Relaxed structures from a DFT study of the aqueous cleavage of the Si-H bond of Si(AsH2)(SiH3)(OH)-H (a cluster model of silicon with arsenic) by HF2⁻; 3 further explicit waters

They can include metastable forms and fragments. Learned potentials proposed many of the starting structures.

The reactants' complex (1 As, 2 F, 14 H, 4 O and 2 Si atoms, charge -1, singlet), relaxed in B3LYP-D4 in a continuum of water:
23
pbc="F F F"
O -0.456 1.184 0.462
Si -1.235 0.093 1.447
Si -3.427 -0.314 0.709
As 0.002 -1.943 1.606
H -1.231 0.707 2.801
F -0.262 0.649 -2.067
F 1.041 -1.249 -2.188
O 2.925 -1.057 -0.223
O 1.791 2.501 -2.096
O 2.336 1.578 0.536
H -0.424 0.989 -0.516
H -3.388 -0.936 -0.643
H -4.097 -1.262 1.64
H -4.249 0.925 0.627
H -1.022 -2.552 2.561
H -0.648 -2.557 0.37
H 0.429 -0.381 -2.143
H 2.532 -1.549 0.518
H 2.27 -1.16 -0.949
H 1.026 1.899 -2.208
H 2.105 2.278 -1.193
H 2.616 0.664 0.298
H 1.365 1.494 0.651

The products' complex (1 As, 2 F, 14 H, 4 O and 2 Si atoms, charge -1, singlet), relaxed in B3LYP-D4 in a continuum of water:
23
pbc="F F F"
O 0.615 1.577 0.239
Si 0.465 0.411 1.361
Si 1.694 1.022 3.267
As 0.92 -1.752 0.488
H 2.767 0.072 -2.332
F -1.124 0.333 1.805
F -0.667 1.33 -1.875
O -0.404 -1.098 -2.812
O -3.003 -1.668 -1.837
O -2.929 0.872 -0.605
H 0.124 1.484 -0.657
H 1.299 2.365 3.771
H 1.475 0.019 4.342
H 3.14 1.043 2.921
H 2.423 -1.557 0.66
H 0.758 -2.407 1.856
H 2.719 0.237 -1.59
H 0.127 -1.556 -2.139
H -0.465 -0.162 -2.475
H -2.112 -1.586 -2.243
H -3.094 -0.818 -1.351
H -2.631 0.743 0.309
H -2.096 1.095 -1.102

An intermediate (1 As, 2 F, 14 H, 4 O and 2 Si atoms, charge -1, singlet), relaxed in B3LYP-D4 in a continuum of water:
23
pbc="F F F"
O 0.774 -1.751 0.892
Si -0.916 -1.516 0.808
Si -1.81 0.297 -0.391
As -0.929 -3.053 -1.219
H -1.832 -2.466 1.502
F 0.778 3.44 -1.618
F -0.815 -0.55 2.337
O 2.082 -0.659 -1.245
O 1.915 1.851 -0.192
O 0.679 1.691 2.235
H 1.181 -1.326 1.663
H -0.938 0.634 -1.55
H -3.137 -0.091 -0.951
H -2.026 1.568 0.366
H -2.42 -2.891 -1.518
H -0.525 -2.066 -2.317
H 0.099 0.9 2.316
H 1.64 -1.14 -0.502
H 1.478 -0.774 -1.995
H 1.957 0.946 -0.6
H 1.239 2.759 -1.019
H 1.446 1.748 0.677
H 0.079 2.448 2.32
